Relaxed crystal structures

SiO2 (C2221), relaxed in r2SCAN:
{"group": "C222_1", "cell": {"a": 8.819, "b": 4.933, "c": 8.211}, "sites": [["Si", "8c", 0.3361, 0.0902, 0.1872], ["O", "4a", 0.3458, 0, 0], ["O", "4b", 0, 0.6908, 0.25], ["O", "8c", 0.218, 0.3385, 0.2016]]}

SiO2 (P61), relaxed in r2SCAN:
{"group": "P6_1", "cell": {"a": 7.142, "c": 6.728}, "sites": [["Si", "6a", 0.4706, 0.2675, 0], ["O", "6a", 0.3023, 0.3509, 0.0383], ["O", "6a", 0.5514, 0.2269, 0.2108]]}

SiO2 (Ima2), relaxed in r2SCAN:
{"group": "Ima2", "cell": {"a": 9.835, "b": 8.549, "c": 5.104}, "sites": [["Si", "8c", 0.092, 0.1502, 0], ["O", "4a", 0, 0, 0.0614], ["O", "4b", 0.25, 0.1007, 0.023], ["O", "8c", 0.0587, 0.2866, 0.2093]]}

SiO2 (Pmc21), relaxed in r2SCAN:
{"group": "Pmc2_1", "cell": {"a": 7.55, "b": 7.856, "c": 5.076}, "sites": [["Si", "4c", 0.2053, 0.1096, 0], ["Si", "2b", 0.5, 0.3864, 0.011], ["O", "2a", 0, 0.1643, 0.0254], ["O", "4c", 0.2483, 0.9588, 0.2072], ["O", "4c", 0.3249, 0.2736, 0.0609], ["O", "2b", 0.5, 0.5446, 0.2122]]}

SiO2 (I-4m2), relaxed in r2SCAN:
{"group": "I-4m2", "cell": {"a": 8.737, "c": 4.999}, "sites": [["Si", "8g", 0.1759, 0.1759, 0], ["O", "8i", 0.2024, 0, 0.0878], ["O", "8h", 0.215, 0.715, 0.25]]}
